Relaxed surfaces of NiHg3 (Fmmm)

Miller indices refer to the conventional cell with roughly a = 8.6 Å, b = 25.9 Å, c = 6.0 Å. A slab's termination, or an adsorbate's site, needn't be the most stable one. Unless it was free, the lattice is the bulk crystal's, which may come from another functional.

A (010) slab (12 Hg and 4 Ni atoms), relaxed in RPBE:
16
Lattice="5.449 0 0 -1.9791 5.0769 0 0 0 27.7022" pbc="T T F"
Hg 0.115 0.168 6.698
Hg 2.834 0.155 9.212
Hg -0.884 2.697 9.212
Ni 0.11 0.161 9.388
Hg 0.991 1.449 11.532
Hg 2.695 3.943 11.522
Ni 0.095 0.139 13.851
Hg 2.823 0.165 13.851
Hg -0.872 2.69 13.851
Ni 1.856 2.715 13.851
Hg 0.991 1.449 16.17
Hg 2.695 3.943 16.18
Ni 0.11 0.161 18.314
Hg 2.834 0.155 18.49
Hg -0.884 2.697 18.49
Hg 0.115 0.168 21.004

A (010) slab with H added as an adsorbate (1 H, 24 Hg and 8 Ni atoms), relaxed in RPBE with the first 20 atoms held:
33
Lattice="3.4699 5.0769 0 -7.4281 5.0769 0 0 0 27.7022" pbc="T T F"
Hg 0.115 0.168 5.448
Hg -1.864 5.245 5.448
Hg -0.884 2.697 7.962
Hg -4.594 5.232 7.962
Hg 0.855 5.232 7.962
Hg -2.863 7.774 7.962
Ni 0.11 0.161 8.138
Ni -1.869 5.238 8.138
Hg 0.991 1.449 10.282
Hg -2.754 3.943 10.272
Hg 2.695 3.943 10.272
Hg -0.988 6.526 10.282
Ni 0.095 0.139 12.601
Ni -3.593 2.715 12.601
Hg -0.872 2.69 12.601
Ni 1.856 2.715 12.601
Hg -4.605 5.242 12.601
Ni -1.884 5.216 12.601
Hg 0.844 5.242 12.601
Hg -2.851 7.767 12.601
Hg 1.013 1.484 14.913
Hg -2.768 3.937 14.931
Hg -0.995 6.503 14.9
Hg -4.693 9.07 14.953
Ni -1.873 5.21 17.078
Ni -7.263 5.292 17.145
Hg 0.842 5.258 17.187
Hg -2.8 7.77 17.203
Hg -0.93 2.714 17.337
Hg -4.516 5.2 17.357
H -6.448 6.25 18.007
Hg 2.985 4.421 19.818
Hg -1.723 5.391 19.789

A (010) slab with H added as an adsorbate (1 H, 24 Hg and 8 Ni atoms), relaxed in RPBE with the first 20 atoms held:
33
Lattice="3.4699 5.0769 0 -7.4281 5.0769 0 0 0 27.7022" pbc="T T F"
Hg 0.115 0.168 5.448
Hg -1.864 5.245 5.448
Hg -0.884 2.697 7.962
Hg -4.594 5.232 7.962
Hg 0.855 5.232 7.962
Hg -2.863 7.774 7.962
Ni 0.11 0.161 8.138
Ni -1.869 5.238 8.138
Hg 0.991 1.449 10.282
Hg -2.754 3.943 10.272
Hg 2.695 3.943 10.272
Hg -0.988 6.526 10.282
Ni 0.095 0.139 12.601
Ni -3.593 2.715 12.601
Hg -0.872 2.69 12.601
Ni 1.856 2.715 12.601
Hg -4.605 5.242 12.601
Ni -1.884 5.216 12.601
Hg 0.844 5.242 12.601
Hg -2.851 7.767 12.601
Hg 0.987 1.444 14.909
Hg 2.701 3.952 14.92
Hg -0.988 6.527 14.944
Hg -2.753 3.944 14.956
Ni 0.113 0.165 17.063
Ni -1.867 5.241 17.093
Hg -0.851 2.691 17.313
Hg 0.876 5.221 17.307
Hg -4.611 5.261 17.313
Hg -2.882 7.79 17.307
Hg 0.109 0.16 19.592
Hg -1.859 5.253 19.779
H 0.102 0.15 21.284

A (010) slab with O added as an adsorbate (24 Hg, 8 Ni and 1 O atoms), relaxed in RPBE with the first 20 atoms held:
33
Lattice="3.4699 5.0769 0 -7.4281 5.0769 0 0 0 27.7022" pbc="T T F"
Hg 0.115 0.168 5.448
Hg -1.864 5.245 5.448
Hg -0.884 2.697 7.962
Hg -4.594 5.232 7.962
Hg 0.855 5.232 7.962
Hg -2.863 7.774 7.962
Ni 0.11 0.161 8.138
Ni -1.869 5.238 8.138
Hg 0.991 1.449 10.282
Hg -2.754 3.943 10.272
Hg 2.695 3.943 10.272
Hg -0.988 6.526 10.282
Ni 0.095 0.139 12.601
Ni -3.593 2.715 12.601
Hg -0.872 2.69 12.601
Ni 1.856 2.715 12.601
Hg -4.605 5.242 12.601
Ni -1.884 5.216 12.601
Hg 0.844 5.242 12.601
Hg -2.851 7.767 12.601
Hg -2.752 3.955 14.931
Hg -6.429 6.51 14.917
Hg -0.992 6.523 14.919
Hg -4.708 9.024 14.928
Ni -0.047 0.275 17.136
Hg -0.874 2.748 17.129
Ni -1.813 5.208 17.088
Hg 0.818 5.229 17.13
Hg -5.042 5.539 17.772
Hg -3.295 8.093 17.769
O -2.886 5.94 18.318
Hg -0.506 0.591 19.969
Hg -1.448 5.021 22.327

A (010) slab with O added as an adsorbate (24 Hg, 8 Ni and 1 O atoms), relaxed in RPBE with the first 20 atoms held:
33
Lattice="3.4699 5.0769 0 -7.4281 5.0769 0 0 0 27.7022" pbc="T T F"
Hg 0.115 0.168 5.448
Hg -1.864 5.245 5.448
Hg -0.884 2.697 7.962
Hg -4.594 5.232 7.962
Hg 0.855 5.232 7.962
Hg -2.863 7.774 7.962
Ni 0.11 0.161 8.138
Ni -1.869 5.238 8.138
Hg 0.991 1.449 10.282
Hg -2.754 3.943 10.272
Hg 2.695 3.943 10.272
Hg -0.988 6.526 10.282
Ni 0.095 0.139 12.601
Ni -3.593 2.715 12.601
Hg -0.872 2.69 12.601
Ni 1.856 2.715 12.601
Hg -4.605 5.242 12.601
Ni -1.884 5.216 12.601
Hg 0.844 5.242 12.601
Hg -2.851 7.767 12.601
Hg -2.681 3.819 14.844
Hg 1.001 1.498 14.912
Hg -1.079 6.531 14.897
Hg 2.713 4.016 14.967
O -2.168 3.759 16.995
Ni 0.15 0.253 17.113
Ni -1.967 5.538 17.169
Hg 0.879 5.608 17.246
Hg -2.606 8.042 17.213
Hg -4.639 5.662 17.455
Hg -0.111 2.707 17.917
Hg -4.134 9.778 19.787
Hg -1.582 5.991 19.985

A (010) slab (24 Hg and 8 Ni atoms), relaxed in RPBE with the first 20 atoms held:
32
Lattice="3.4699 5.0769 0 -7.4281 5.0769 0 0 0 27.7022" pbc="T T F"
Hg 0.115 0.168 5.448
Hg -1.864 5.245 5.448
Hg -0.884 2.697 7.962
Hg -4.594 5.232 7.962
Hg 0.855 5.232 7.962
Hg -2.863 7.774 7.962
Ni 0.11 0.161 8.138
Ni -1.869 5.238 8.138
Hg 0.991 1.449 10.282
Hg -2.754 3.943 10.272
Hg 2.695 3.943 10.272
Hg -0.988 6.526 10.282
Ni 0.095 0.139 12.601
Ni -3.593 2.715 12.601
Hg -0.872 2.69 12.601
Ni 1.856 2.715 12.601
Hg -4.605 5.242 12.601
Ni -1.884 5.216 12.601
Hg 0.844 5.242 12.601
Hg -2.851 7.767 12.601
Hg -2.741 3.953 14.933
Hg 2.702 3.957 14.93
Hg -6.428 6.535 14.917
Hg -0.973 6.532 14.916
Ni -7.302 5.251 17.067
Ni -1.851 5.253 17.069
Hg -4.579 5.25 17.245
Hg 0.871 5.258 17.247
Hg -2.844 7.789 17.233
Hg -0.86 2.713 17.254
Hg -7.318 5.215 19.765
Hg -1.846 5.273 19.765
